Relaxed point defects in TiS2 (P-3m1)

Each is one defect in a periodic cell, named by the atoms that it adds and removes. Nearby atoms may have rearranged, and its site needn't be the most stable one. Unless it was free, the lattice is the bulk crystal's, which may come from another functional.

One interstitial Zn atom (S72Ti36Zn, charge +2), relaxed in r2SCAN+rVV10:
109
Lattice="10.2331 -5.9081 -5.7404 0 11.8161 -5.7404 10.2331 5.9081 5.7404" pbc="T T T"
Zn 10.233 5.909 -8.611
S 10.235 -1.966 -7.146
S 8.523 1 -7.136
S 11.947 1 -7.136
S 6.828 3.946 -7.13
S 13.642 3.946 -7.13
S 10.235 3.96 -7.092
S 5.127 6.885 -7.137
S 8.549 6.89 -7.095
S 11.921 6.89 -7.095
S 15.343 6.886 -7.137
S 10.234 9.85 -7.128
S 3.414 9.85 -7.147
S 6.838 9.852 -7.135
S 13.631 9.852 -7.135
S 17.055 9.85 -7.147
Ti 10.235 0.002 -5.74
Ti 8.49 2.929 -5.708
Ti 11.981 2.929 -5.708
Ti 6.779 5.89 -5.707
Ti 13.689 5.89 -5.706
Ti 5.119 8.864 -5.74
Ti 8.524 8.915 -5.707
Ti 11.946 8.913 -5.708
Ti 15.352 8.864 -5.74
Ti 10.234 5.911 -5.504
S 10.235 -3.956 -4.389
S 1.687 10.838 -4.385
S 18.782 10.838 -4.386
S 8.523 -0.996 -4.344
S 11.947 -0.997 -4.344
S 6.808 1.961 -4.322
S 10.235 1.971 -4.335
S 13.662 1.96 -4.321
S 5.103 4.913 -4.322
S 8.496 4.907 -4.269
S 11.974 4.906 -4.269
S 15.367 4.913 -4.322
S 3.399 7.877 -4.345
S 6.823 7.878 -4.334
S 10.235 7.913 -4.265
S 13.647 7.879 -4.333
S 17.071 7.877 -4.345
S 5.109 10.843 -4.343
S 15.36 10.843 -4.343
S 8.529 10.851 -4.321
S 11.941 10.851 -4.321
S 1.741 1.006 -1.472
S 18.728 1.006 -1.472
S 10.235 15.722 -1.474
S 5.134 0.999 -1.418
S 8.531 0.995 -1.411
S 11.939 0.995 -1.411
S 15.335 0.999 -1.418
S 6.826 3.945 -1.409
S 10.235 3.945 -1.408
S 13.643 3.945 -1.409
S 3.428 3.952 -1.418
S 17.041 3.952 -1.418
S 5.123 6.896 -1.412
S 8.53 6.896 -1.407
S 11.94 6.896 -1.408
S 15.347 6.896 -1.412
S 6.826 9.846 -1.412
S 10.235 9.847 -1.408
S 13.644 9.846 -1.412
S 8.529 12.785 -1.419
S 11.941 12.785 -1.419
Ti 3.457 0.022 -0.033
Ti 6.831 0.021 0
Ti 10.235 0.029 -0.005
Ti 13.638 0.021 0.001
Ti 17.012 0.022 -0.033
Ti 1.748 2.984 -0.032
Ti 5.139 2.97 0.007
Ti 8.535 2.967 0.001
Ti 11.934 2.968 0.001
Ti 15.33 2.97 0.007
Ti 18.721 2.984 -0.033
Ti 3.431 5.911 0
Ti 6.835 5.91 0
Ti 10.235 5.911 0
Ti 13.635 5.911 0
Ti 17.039 5.911 0
Ti 15.33 8.85 -0.007
Ti 5.14 8.85 -0.006
Ti 8.535 8.853 -0.001
Ti 11.935 8.853 -0.001
Ti 6.831 11.8 0
Ti 10.234 11.792 0.005
Ti 13.637 11.8 0
Ti 8.524 14.723 -0.032
Ti 11.945 14.723 -0.032
S 3.408 1.966 1.39
S 6.826 1.974 1.412
S 10.235 1.974 1.408
S 13.643 1.975 1.412
S 17.061 1.967 1.39
S 5.123 4.924 1.412
S 8.53 4.925 1.408
S 11.94 4.925 1.408
S 15.347 4.925 1.412
S 6.826 7.875 1.409
S 10.235 7.876 1.408
S 13.644 7.876 1.409
S 8.531 10.825 1.411
S 11.939 10.825 1.411
S 10.235 13.787 1.388
Ti 10.235 5.911 5.504

One interstitial Na atom (NaS36Ti18, charge +1), relaxed in r2SCAN+rVV10:
55
Lattice="10.2331 0 0 5.1165 8.8621 0 0 0 11.4807" pbc="T T T"
S 10.23 2.004 1.229
S 6.845 7.872 1.222
S 13.618 7.876 1.229
S 3.396 1.972 1.322
S 6.836 1.974 1.32
S 5.116 4.948 1.319
S 8.521 4.928 1.306
S 11.939 4.928 1.311
S 10.232 7.894 1.309
Na 5.126 8.86 2.866
S 5.123 0.973 4.423
S 3.415 3.938 4.424
S 6.835 3.935 4.427
S 10.24 3.92 4.415
S 8.519 6.892 4.413
S 11.959 6.896 4.41
S 1.736 0.992 4.506
S 8.517 0.992 4.509
S 5.126 6.858 4.503
Ti 5.121 2.945 5.83
Ti 10.234 5.9 5.764
Ti 11.912 8.841 5.848
Ti 8.506 2.982 5.865
Ti 11.953 2.984 5.854
Ti 3.405 5.881 5.858
Ti 6.835 5.891 5.865
Ti 8.557 8.853 5.853
Ti 10.229 0.01 6.006
S 3.429 1.973 7.239
S 6.818 1.974 7.242
S 5.12 4.909 7.245
S 8.557 4.933 7.241
S 11.928 4.931 7.237
S 10.243 7.855 7.238
S 10.243 1.995 7.275
S 6.855 7.86 7.276
S 13.625 7.859 7.274
S 1.728 1.008 9.939
S 8.502 1.006 9.939
S 5.112 6.871 9.94
S 5.114 1.012 9.976
S 3.427 3.934 9.978
S 6.8 3.932 9.974
S 10.233 3.958 9.971
S 8.535 6.894 9.972
S 11.927 6.895 9.976
Ti 10.235 0.006 11.208
Ti 3.441 0.015 11.361
Ti 6.79 0.011 11.364
Ti 8.509 2.979 11.352
Ti 11.952 2.983 11.358
Ti 3.399 5.887 11.36
Ti 6.836 5.886 11.35
Ti 10.232 5.912 11.384
Ti 5.114 2.962 11.451

One interstitial C atom (CS36Ti18, charge +2), loosely relaxed in r2SCAN+rVV10:
55
Lattice="10.2331 0 0 5.1165 8.8621 0 0 0 11.4807" pbc="T T T"
Ti 5.174 3.002 0.111
Ti 1.806 3.103 0.118
Ti 3.561 0.082 0.153
C 1.134 0.637 0.546
S 13.644 7.901 1.311
S 10.423 1.852 1.449
S 6.933 1.996 1.403
S 8.526 4.935 1.372
S 5.173 5.007 1.414
S 6.79 8.055 1.432
S 3.543 2.076 1.521
S 11.943 4.996 1.454
S 10.301 7.874 1.45
S 5.134 0.98 4.346
S 8.547 0.977 4.345
S 3.427 3.933 4.347
S 10.247 3.93 4.34
S 5.136 6.889 4.347
S 8.541 6.889 4.341
S 11.955 6.886 4.339
S 1.73 0.981 4.362
S 6.838 3.935 4.351
Ti 3.421 5.896 5.746
Ti 11.957 8.855 5.745
Ti 3.431 -0.001 5.758
Ti 5.124 2.947 5.751
Ti 1.705 2.95 5.753
Ti 8.538 2.953 5.753
Ti 6.84 5.908 5.756
Ti 10.247 5.912 5.755
Ti 5.125 8.849 5.751
S 3.419 1.965 7.178
S 6.832 1.971 7.157
S 10.253 1.971 7.169
S 5.128 4.916 7.157
S 8.549 4.926 7.168
S 11.955 4.924 7.162
S 6.841 7.88 7.173
S 10.255 7.876 7.165
S 13.656 7.874 7.152
S 8.349 1.089 9.918
S 5.096 6.709 9.915
S 6.85 3.968 10.038
S 11.929 6.889 10.035
S 5.083 1.04 10.109
S 3.448 3.915 10.101
S 10.314 3.926 10.108
S 8.534 6.987 10.107
S 1.651 0.962 10.307
Ti 14.945 8.632 11.033
Ti 8.515 2.998 11.413
Ti 6.876 5.88 11.416
Ti 10.22 5.936 11.403
Ti 11.863 8.861 11.426
Ti 3.381 5.855 11.463

One interstitial C atom (CS36Ti18, charge +4), relaxed in r2SCAN+rVV10:
55
Lattice="10.2331 0 0 5.1165 8.8621 0 0 0 11.4807" pbc="T T T"
Ti 5.099 2.929 0.037
Ti 6.799 5.937 0.042
Ti 10.201 5.896 0.005
Ti 8.483 8.827 0.076
S 3.341 1.999 1.414
S 6.698 2.036 1.411
S 8.507 4.907 1.423
S 11.96 4.889 1.374
S 5.041 4.965 1.404
S 6.794 7.878 1.423
S 10.219 7.885 1.433
S 10.033 1.822 1.709
S 13.704 8.148 1.743
C 9.062 0.701 2.579
S 8.603 0.97 4.19
S 1.785 0.94 4.343
S 5.19 0.945 4.304
S 3.498 3.909 4.332
S 6.905 3.924 4.303
S 10.337 3.933 4.305
S 12.033 6.848 4.311
S 5.187 6.878 4.346
S 8.601 6.867 4.296
Ti 5.198 2.927 5.739
Ti 6.884 5.873 5.673
Ti 10.33 5.873 5.668
Ti 8.621 8.838 5.655
Ti 1.83 2.942 5.759
Ti 8.64 3.101 5.77
Ti 3.502 5.877 5.782
Ti 11.896 8.731 5.771
Ti 5.332 8.774 5.846
S 6.98 1.911 7.039
S 3.505 1.943 7.145
S 10.277 1.938 7.097
S 5.216 4.894 7.15
S 8.612 4.935 7.148
S 10.289 7.835 7.148
S 13.711 7.88 7.118
S 12 4.903 7.152
S 6.942 7.832 7.174
S 3.379 3.911 9.969
S 1.671 0.999 10.097
S 5.075 0.996 10.061
S 8.504 0.983 10.136
S 10.186 3.881 10.136
S 6.76 3.953 10.05
S 5.066 6.886 10.082
S 8.506 6.892 10.095
S 11.966 6.936 10.155
Ti 6.666 0.058 11.438
Ti 1.801 2.991 11.398
Ti 8.37 3.032 11.418
Ti 3.403 5.718 11.365
Ti 5.121 8.829 11.368

One interstitial C atom (CS36Ti18), loosely relaxed in r2SCAN+rVV10:
55
Lattice="10.2331 0 0 5.1165 8.8621 0 0 0 11.4807" pbc="T T T"
Ti 3.429 0.036 0.008
Ti 8.52 2.727 0.049
Ti 5.154 2.94 0.009
Ti 6.911 5.827 0.017
Ti 10.232 5.981 0.011
Ti 6.96 0.131 0.06
C 9.081 0.736 0.974
S 6.77 7.91 1.288
S 3.347 1.965 1.398
S 8.53 4.932 1.411
S 11.978 4.917 1.395
S 5.098 4.982 1.4
S 10.269 7.897 1.417
S 6.651 2.079 1.508
S 13.779 7.998 1.534
S 10.037 1.97 1.744
S 3.409 3.933 4.343
S 1.708 0.974 4.371
S 5.11 0.972 4.353
S 8.523 0.984 4.396
S 6.833 3.937 4.357
S 10.231 3.943 4.374
S 5.127 6.894 4.365
S 8.53 6.892 4.354
S 11.937 6.888 4.354
Ti 5.119 2.946 5.739
Ti 1.712 2.962 5.762
Ti 8.527 2.961 5.795
Ti 3.419 5.902 5.753
Ti 6.831 5.903 5.755
Ti 10.233 5.916 5.766
Ti 5.126 8.86 5.79
Ti 8.529 8.859 5.772
Ti 11.932 8.856 5.768
S 3.421 1.977 7.165
S 6.808 1.972 7.164
S 10.242 1.979 7.178
S 5.119 4.916 7.154
S 8.53 4.934 7.183
S 11.942 4.929 7.174
S 6.832 7.872 7.178
S 10.235 7.88 7.182
S 13.639 7.867 7.164
S 8.452 1.003 9.823
S 5.117 6.74 9.939
S 1.792 1.033 10.007
S 3.388 3.978 10.034
S 5.14 1.003 10.101
S 6.82 3.893 10.1
S 8.571 6.86 10.066
S 11.946 6.966 10.14
S 10.198 3.855 10.159
Ti 5.21 8.728 11.111
Ti 1.766 3.055 11.42
Ti 3.448 5.906 11.422

One interstitial C atom (CS36Ti18, charge +1, atomic moments summing to 0.8 μB), loosely relaxed in r2SCAN+rVV10:
55
Lattice="10.2331 0 0 5.1165 8.8621 0 0 0 11.4807" pbc="T T T"
Ti 3.553 0.092 0.124
Ti 5.177 3.014 0.1
Ti 1.832 3.138 0.11
C 1.141 0.627 0.543
S 13.617 7.9 1.341
S 10.444 1.853 1.442
S 6.924 1.996 1.408
S 8.526 4.937 1.373
S 5.164 5.006 1.422
S 6.769 8.031 1.42
S 3.54 2.075 1.515
S 11.928 5.009 1.463
S 10.282 7.892 1.457
S 5.133 0.979 4.344
S 8.545 0.977 4.344
S 3.425 3.933 4.345
S 6.837 3.933 4.346
S 10.246 3.931 4.339
S 5.133 6.889 4.346
S 8.541 6.888 4.34
S 11.953 6.887 4.34
S 1.728 0.979 4.361
Ti 5.123 2.946 5.747
Ti 8.535 2.952 5.75
Ti 3.419 5.898 5.744
Ti 5.126 8.852 5.749
Ti 11.954 8.857 5.743
Ti 1.708 2.953 5.751
Ti 6.837 5.904 5.752
Ti 10.247 5.911 5.754
Ti 8.547 8.86 5.754
S 5.129 4.915 7.149
S 13.655 7.873 7.149
S 3.42 1.964 7.172
S 6.832 1.97 7.152
S 10.251 1.97 7.165
S 8.547 4.924 7.163
S 11.953 4.924 7.16
S 6.841 7.878 7.166
S 10.253 7.876 7.162
S 8.37 1.077 9.937
S 5.103 6.701 9.917
S 6.864 3.956 10.038
S 11.929 6.887 10.042
S 5.091 1.038 10.1
S 3.464 3.915 10.076
S 10.317 3.932 10.104
S 8.54 6.976 10.11
S 1.643 0.965 10.303
Ti 14.94 8.601 11.073
Ti 6.749 0.007 11.444
Ti 8.522 3.004 11.43
Ti 6.866 5.886 11.416
Ti 10.23 5.943 11.422
Ti 3.385 5.857 11.473

One interstitial Co atom (CoS36Ti18, charge +3), loosely relaxed in r2SCAN+rVV10:
55
Lattice="10.2331 0 0 5.1165 8.8621 0 0 0 11.4807" pbc="T T T"
Ti 3.454 0.054 0.037
Ti 6.799 0.064 0.041
Ti 8.514 2.948 0.031
Ti 1.737 2.963 0.047
Ti 3.416 5.901 0.036
Ti 6.84 5.877 0.031
Ti 5.121 3.011 0.106
Ti 10.246 5.909 0.061
S 8.52 4.939 1.443
S 10.238 7.924 1.438
S 10.235 1.897 1.475
S 3.406 1.984 1.473
S 6.851 1.982 1.475
S 5.129 4.943 1.477
S 11.958 4.938 1.451
S 6.74 7.94 1.459
S 13.735 7.934 1.476
Co 10.235 0.02 2.86
S 1.615 0.967 4.248
S 5.114 7.005 4.244
S 5.116 0.974 4.295
S 8.617 0.96 4.262
S 3.395 3.964 4.28
S 6.835 3.964 4.288
S 10.223 3.961 4.253
S 8.499 6.921 4.256
S 11.952 6.921 4.254
Ti 10.24 5.893 5.616
Ti 5.11 2.987 5.67
Ti 8.514 3.021 5.693
Ti 11.941 2.996 5.691
Ti 13.622 5.945 5.679
Ti 6.827 5.963 5.694
Ti 8.548 8.834 5.685
Ti 11.91 8.846 5.69
Ti 10.216 0.062 5.908
S 3.377 1.989 7.045
S 6.844 1.99 7.053
S 5.106 4.971 7.053
S 8.542 4.958 7.065
S 11.921 4.961 7.061
S 10.231 7.902 7.073
S 10.235 2.026 7.16
S 6.852 7.87 7.155
S 13.612 7.87 7.154
S 1.741 1.032 10.061
S 5.123 1.006 10.128
S 8.5 1.034 10.057
S 3.433 3.94 10.141
S 6.811 3.945 10.125
S 5.117 6.875 10.056
S 10.247 3.931 10.152
S 8.511 6.911 10.155
S 11.975 6.914 10.164
Ti 5.136 8.845 11.3

One interstitial Co atom (CoS36Ti18, charge +1, atomic moments summing to 2 μB), relaxed in r2SCAN+rVV10:
55
Lattice="10.2331 0 0 5.1165 8.8621 0 0 0 11.4807" pbc="T T T"
Ti 3.428 0.012 0.014
Ti 6.816 0.014 0.019
Ti 1.723 2.941 0.016
Ti 8.517 2.941 0.021
Ti 3.424 5.886 0.014
Ti 6.82 5.889 0.018
Ti 10.241 5.894 0.024
Ti 5.121 2.962 0.057
S 3.405 1.961 1.443
S 6.833 1.963 1.448
S 5.118 4.92 1.449
S 8.524 4.918 1.423
S 11.948 4.915 1.424
S 6.812 7.873 1.449
S 10.235 7.887 1.421
S 13.656 7.873 1.447
S 10.236 1.948 1.451
Co 0.003 0.002 2.867
S 1.699 0.992 4.287
S 5.118 0.98 4.312
S 8.542 0.992 4.285
S 6.83 3.948 4.311
S 10.237 3.946 4.285
S 3.406 3.952 4.309
S 5.118 6.917 4.282
S 8.52 6.903 4.285
S 11.95 6.906 4.29
Ti 5.112 2.972 5.71
Ti 8.531 2.976 5.716
Ti 11.931 2.979 5.719
Ti 6.835 5.926 5.713
Ti 10.23 5.903 5.676
Ti 13.631 5.926 5.716
Ti 8.538 8.852 5.716
Ti 11.922 8.851 5.719
Ti 10.233 0.026 5.778
S 3.403 1.978 7.1
S 6.837 1.981 7.1
S 10.235 1.986 7.146
S 5.119 4.946 7.104
S 8.541 4.944 7.106
S 11.929 4.944 7.109
S 6.83 7.884 7.141
S 10.237 7.881 7.112
S 13.642 7.884 7.139
S 1.711 0.982 10.074
S 5.117 0.985 10.104
S 8.525 0.982 10.074
S 3.425 3.922 10.103
S 6.813 3.923 10.107
S 10.235 3.921 10.109
S 5.119 6.879 10.068
S 8.516 6.886 10.115
S 11.952 6.887 10.115
Ti 5.121 8.842 11.437

One interstitial Co atom (CoS36Ti18, charge -1, atomic moments summing to 2 μB), relaxed in r2SCAN+rVV10:
55
Lattice="10.2331 0 0 5.1165 8.8621 0 0 0 11.4807" pbc="T T T"
Ti 3.416 0.01 0.018
Ti 6.82 0.003 0.013
Ti 1.721 2.95 0.019
Ti 5.119 2.943 0.041
Ti 8.519 2.949 0.015
Ti 3.43 5.879 0.017
Ti 6.811 5.888 0.014
Ti 10.245 5.909 0.018
S 3.411 1.966 1.442
S 6.829 1.962 1.439
S 5.115 4.926 1.445
S 8.523 4.917 1.421
S 11.948 4.912 1.425
S 6.821 7.873 1.447
S 10.235 7.883 1.424
S 10.236 1.951 1.452
S 13.654 7.872 1.453
Co 0.003 0.002 2.867
S 1.701 0.993 4.281
S 5.119 0.983 4.311
S 8.534 0.993 4.286
S 6.832 3.949 4.313
S 10.238 3.942 4.287
S 3.406 3.954 4.309
S 5.119 6.914 4.281
S 8.524 6.904 4.294
S 11.943 6.899 4.291
Ti 3.415 0 5.721
Ti 5.11 2.955 5.715
Ti 8.542 2.981 5.719
Ti 11.922 2.987 5.716
Ti 6.833 5.92 5.719
Ti 10.233 5.923 5.692
Ti 13.634 5.915 5.715
Ti 11.938 8.852 5.716
Ti 10.234 0.024 5.76
S 3.391 1.98 7.116
S 6.816 1.986 7.108
S 5.104 4.95 7.114
S 8.519 4.948 7.117
S 11.922 4.947 7.116
S 6.814 7.894 7.142
S 10.222 7.886 7.121
S 13.632 7.897 7.138
S 10.221 1.99 7.151
S 1.722 0.969 10.078
S 5.133 0.98 10.093
S 8.54 0.972 10.073
S 3.432 3.919 10.097
S 6.835 3.918 10.097
S 10.25 3.917 10.1
S 5.132 6.876 10.064
S 8.538 6.881 10.105
S 11.963 6.885 10.097
Ti 5.116 8.845 11.454

One interstitial Co atom (CoS36Ti18, atomic moments summing to 1.1 μB), loosely relaxed in r2SCAN+rVV10:
55
Lattice="10.2331 0 0 5.1165 8.8621 0 0 0 11.4807" pbc="T T T"
Ti 3.403 0.011 0.043
Ti 6.822 0.029 0.011
Ti 10.226 0.001 0.041
Ti 1.698 2.941 0.041
S 6.816 1.965 1.396
S 5.123 4.923 1.394
S 8.518 4.923 1.4
S 11.939 4.925 1.423
S 10.233 7.87 1.423
S 13.642 7.874 1.426
S 3.516 2.004 1.466
S 10.13 2.003 1.47
S 6.82 7.813 1.464
Co 1.706 1.023 2.106
S 1.711 0.976 4.33
S 5.126 0.982 4.324
S 8.524 0.979 4.325
S 3.421 3.938 4.321
S 6.823 3.937 4.328
S 10.234 3.938 4.317
S 5.117 6.889 4.324
S 8.529 6.886 4.321
S 11.942 6.89 4.317
Ti 6.816 0.001 5.726
Ti 5.12 2.961 5.749
Ti 8.527 2.952 5.735
Ti 11.942 2.988 5.743
Ti 3.408 5.902 5.718
Ti 6.829 5.904 5.744
Ti 10.238 5.905 5.707
Ti 8.574 8.841 5.745
Ti 15.303 8.828 5.757
S 3.404 1.962 7.131
S 6.827 1.967 7.139
S 10.245 1.968 7.125
S 5.115 4.925 7.139
S 8.537 4.928 7.134
S 11.943 4.934 7.135
S 6.826 7.888 7.125
S 10.247 7.871 7.141
S 13.637 7.87 7.146
S 1.705 0.979 10.111
S 5.113 0.977 10.079
S 8.53 0.977 10.084
S 3.395 3.93 10.084
S 6.825 3.947 10.053
S 10.242 3.927 10.084
S 5.11 6.902 10.085
S 8.534 6.898 10.084
S 11.936 6.885 10.086
Ti 5.124 2.975 11.441
Ti 8.532 2.978 11.46
Ti 6.822 5.907 11.467
Ti 10.232 5.916 11.475
Ti 13.638 5.905 11.475

One interstitial Co atom (CoS36Ti18, charge +2, atomic moments summing to 2.8 μB), loosely relaxed in r2SCAN+rVV10:
55
Lattice="10.2331 0 0 5.1165 8.8621 0 0 0 11.4807" pbc="T T T"
Ti 3.446 0.03 0.01
Ti 6.801 0.027 0.013
Ti 1.726 2.981 0.007
Ti 8.521 2.962 0.001
Ti 6.839 5.892 0
Ti 10.236 5.911 -0.001
Ti 13.637 5.91 0.003
Ti 5.123 2.983 0.064
S 10.235 1.939 1.402
S 3.401 1.983 1.429
S 6.847 1.981 1.431
S 5.126 4.949 1.429
S 8.532 4.936 1.412
S 11.945 4.933 1.417
S 6.791 7.917 1.395
S 10.239 7.904 1.417
S 13.68 7.91 1.404
Co 10.235 0.02 2.864
S 1.673 0.992 4.322
S 5.114 0.999 4.31
S 8.563 0.986 4.331
S 3.408 3.968 4.31
S 6.822 3.967 4.314
S 10.227 3.954 4.297
S 8.506 6.921 4.296
S 11.953 6.919 4.298
S 5.119 6.962 4.324
Ti 3.436 0.012 5.714
Ti 6.792 0.01 5.716
Ti 5.118 2.99 5.727
Ti 8.514 3.011 5.727
Ti 11.951 2.993 5.723
Ti 6.832 5.94 5.726
Ti 10.23 5.919 5.662
Ti 13.629 5.923 5.719
Ti 10.223 0.036 5.941
S 3.398 1.992 7.114
S 6.828 1.996 7.112
S 5.113 4.954 7.119
S 8.54 4.959 7.111
S 11.926 4.962 7.102
S 10.23 7.9 7.11
S 10.235 2.035 7.172
S 6.85 7.882 7.178
S 13.613 7.884 7.173
S 1.74 1.019 10.034
S 8.504 1.021 10.028
S 5.118 6.867 10.035
S 5.123 1.002 10.096
S 3.428 3.941 10.104
S 6.814 3.943 10.095
S 10.241 3.948 10.088
S 8.526 6.906 10.096
S 11.956 6.91 10.092
Ti 0.014 0.005 11.266

One interstitial Ni atom (NiS36Ti18, charge +2, atomic moments summing to 1.8 μB), relaxed in r2SCAN+rVV10:
55
Lattice="10.2331 0 0 5.1165 8.8621 0 0 0 11.4807" pbc="T T T"
Ti 3.441 0.042 0.007
Ti 6.8 0.046 0.012
Ti 1.723 2.97 0.009
Ti 8.521 2.96 0.005
Ti 6.843 5.891 0.001
Ti 10.239 5.921 0.015
Ti 13.64 5.906 0.004
Ti 5.12 2.996 0.069
S 3.4 1.984 1.436
S 6.844 1.981 1.438
S 10.233 1.951 1.42
S 5.123 4.945 1.436
S 8.524 4.94 1.415
S 11.948 4.938 1.417
S 6.788 7.914 1.411
S 10.235 7.912 1.415
S 13.682 7.911 1.418
Ni 10.235 0.02 2.863
S 1.669 0.991 4.31
S 5.118 0.99 4.312
S 8.566 0.988 4.316
S 3.404 3.964 4.308
S 6.83 3.962 4.312
S 10.231 3.958 4.29
S 5.119 6.949 4.306
S 8.508 6.921 4.289
S 11.955 6.919 4.29
Ti 5.111 2.978 5.71
Ti 8.511 3.012 5.726
Ti 11.952 3 5.723
Ti 6.829 5.941 5.722
Ti 10.236 5.904 5.657
Ti 13.634 5.937 5.718
Ti 8.553 8.851 5.714
Ti 11.914 8.858 5.72
Ti 10.23 0.056 5.896
S 3.398 1.992 7.102
S 6.833 1.994 7.103
S 5.114 4.959 7.106
S 8.544 4.956 7.109
S 11.924 4.959 7.103
S 10.233 7.897 7.111
S 10.236 2.021 7.168
S 6.85 7.882 7.165
S 13.621 7.884 7.164
S 1.732 1.018 10.043
S 8.505 1.02 10.042
S 5.117 6.881 10.04
S 5.12 1.006 10.097
S 3.428 3.943 10.105
S 6.81 3.947 10.097
S 10.239 3.944 10.101
S 8.52 6.909 10.102
S 11.956 6.91 10.105
Ti 5.127 8.852 11.312

One interstitial Ni atom (NiS36Ti18, charge +4), relaxed in r2SCAN+rVV10:
55
Lattice="10.2331 0 0 5.1165 8.8621 0 0 0 11.4807" pbc="T T T"
Ti 3.458 0.062 0.009
Ti 6.807 0.065 0.018
Ti 8.511 2.945 0.021
Ti 1.745 2.969 0.025
Ti 3.411 5.898 0.013
Ti 6.839 5.865 0.011
Ti 10.247 5.915 0.043
Ti 5.12 3.005 0.076
S 8.516 4.939 1.429
S 11.956 4.938 1.438
S 6.746 7.942 1.415
S 10.234 7.928 1.421
S 13.715 7.933 1.449
S 10.238 1.898 1.456
S 3.411 1.986 1.453
S 6.841 1.984 1.459
S 5.124 4.947 1.451
Ni 10.236 0.023 2.861
S 1.635 0.966 4.277
S 5.118 0.971 4.313
S 8.606 0.961 4.307
S 3.395 3.964 4.291
S 6.838 3.962 4.303
S 10.227 3.956 4.278
S 8.51 6.917 4.274
S 11.945 6.918 4.273
S 5.115 7.003 4.265
Ti 10.239 5.896 5.648
Ti 5.107 2.982 5.686
Ti 8.515 3.032 5.715
Ti 11.947 3.008 5.714
Ti 13.617 5.943 5.699
Ti 6.832 5.961 5.705
Ti 8.546 8.833 5.71
Ti 11.904 8.837 5.718
Ti 10.218 0.073 5.938
S 3.384 1.986 7.065
S 6.837 1.99 7.073
S 5.107 4.97 7.062
S 8.539 4.96 7.096
S 11.928 4.959 7.09
S 10.229 7.89 7.106
S 10.237 2.035 7.179
S 6.86 7.863 7.17
S 13.61 7.863 7.17
S 1.745 1.04 10.041
S 8.492 1.042 10.039
S 5.115 6.865 10.035
S 5.124 1.015 10.097
S 3.428 3.943 10.114
S 6.814 3.942 10.099
S 10.244 3.931 10.144
S 8.515 6.912 10.135
S 11.966 6.916 10.143
Ti 5.139 8.838 11.266

One interstitial Ni atom (NiS36Ti18, charge +1, atomic moments summing to 1 μB), relaxed in r2SCAN+rVV10:
55
Lattice="10.2331 0 0 5.1165 8.8621 0 0 0 11.4807" pbc="T T T"
Ti 6.824 0.019 0.018
Ti 5.121 2.984 0.047
Ti 8.516 2.96 0.022
Ti 6.822 5.897 0.018
Ti 10.244 5.924 0
Ti 13.635 5.913 0.011
S 10.233 1.948 1.426
S 3.397 1.982 1.425
S 6.829 1.984 1.433
S 5.109 4.944 1.434
S 8.522 4.942 1.414
S 11.937 4.935 1.417
S 6.786 7.915 1.416
S 10.229 7.906 1.411
S 13.667 7.907 1.42
Ni 10.236 0.022 2.863
S 1.684 0.994 4.308
S 5.125 0.997 4.315
S 8.568 0.988 4.312
S 3.414 3.966 4.308
S 6.833 3.96 4.313
S 10.244 3.958 4.293
S 8.525 6.919 4.294
S 11.956 6.92 4.302
S 5.12 6.953 4.3
Ti 3.414 0.017 5.708
Ti 5.108 2.977 5.725
Ti 8.531 3.006 5.711
Ti 11.955 2.993 5.716
Ti 6.836 5.94 5.704
Ti 10.233 5.916 5.68
Ti 13.636 5.933 5.728
Ti 11.911 8.853 5.733
Ti 10.242 0.052 5.866
S 3.418 1.993 7.123
S 6.844 1.998 7.097
S 5.128 4.964 7.11
S 8.546 4.959 7.106
S 11.943 4.955 7.111
S 10.239 7.899 7.118
S 10.243 2.022 7.159
S 6.853 7.885 7.159
S 13.639 7.891 7.159
S 1.714 1.011 10.046
S 8.502 1.017 10.047
S 5.11 6.879 10.049
S 5.114 1.002 10.089
S 3.41 3.947 10.095
S 6.807 3.944 10.101
S 10.226 3.94 10.096
S 8.508 6.905 10.109
S 11.936 6.91 10.083
Ti 5.114 8.855 11.342
Ti 3.442 0.047 11.474
Ti 1.721 2.974 11.478

One interstitial Ni atom (NiS36Ti18, charge +3, atomic moments summing to 1.1 μB), loosely relaxed in r2SCAN+rVV10:
55
Lattice="10.2331 0 0 5.1165 8.8621 0 0 0 11.4807" pbc="T T T"
Ti 3.438 0.063 0.014
Ti 6.812 0.062 0.021
Ti 1.72 2.976 0.015
Ti 8.525 2.959 0.012
Ti 6.834 5.896 0.006
Ti 10.241 5.929 0.025
Ti 13.642 5.912 0.01
Ti 5.112 3.013 0.069
S 3.397 1.992 1.447
S 6.839 1.995 1.448
S 10.231 1.965 1.432
S 5.117 4.95 1.448
S 11.948 4.948 1.426
S 8.515 4.952 1.42
S 6.782 7.919 1.414
S 10.231 7.927 1.42
S 13.678 7.916 1.431
Ni 10.235 0.02 2.863
S 1.674 0.986 4.295
S 5.122 0.976 4.306
S 8.572 0.983 4.313
S 3.405 3.954 4.3
S 6.839 3.95 4.307
S 10.236 3.954 4.278
S 5.122 6.935 4.293
S 8.514 6.908 4.279
S 11.957 6.911 4.28
Ti 5.112 2.972 5.7
Ti 8.52 3.007 5.721
Ti 11.947 2.992 5.716
Ti 6.828 5.942 5.715
Ti 10.241 5.888 5.658
Ti 13.635 5.929 5.711
Ti 8.542 8.837 5.705
Ti 11.916 8.839 5.712
Ti 10.225 0.052 5.879
S 3.397 1.98 7.085
S 6.835 1.984 7.089
S 5.114 4.948 7.094
S 8.547 4.948 7.107
S 11.927 4.947 7.101
S 10.234 7.888 7.102
S 10.24 2.004 7.167
S 6.85 7.869 7.161
S 13.625 7.873 7.157
S 1.728 1.029 10.049
S 8.505 1.033 10.045
S 5.114 6.896 10.041
S 5.119 1.015 10.106
S 3.425 3.956 10.106
S 6.807 3.954 10.1
S 10.239 3.954 10.112
S 8.518 6.919 10.118
S 11.957 6.923 10.122
Ti 5.131 8.852 11.328
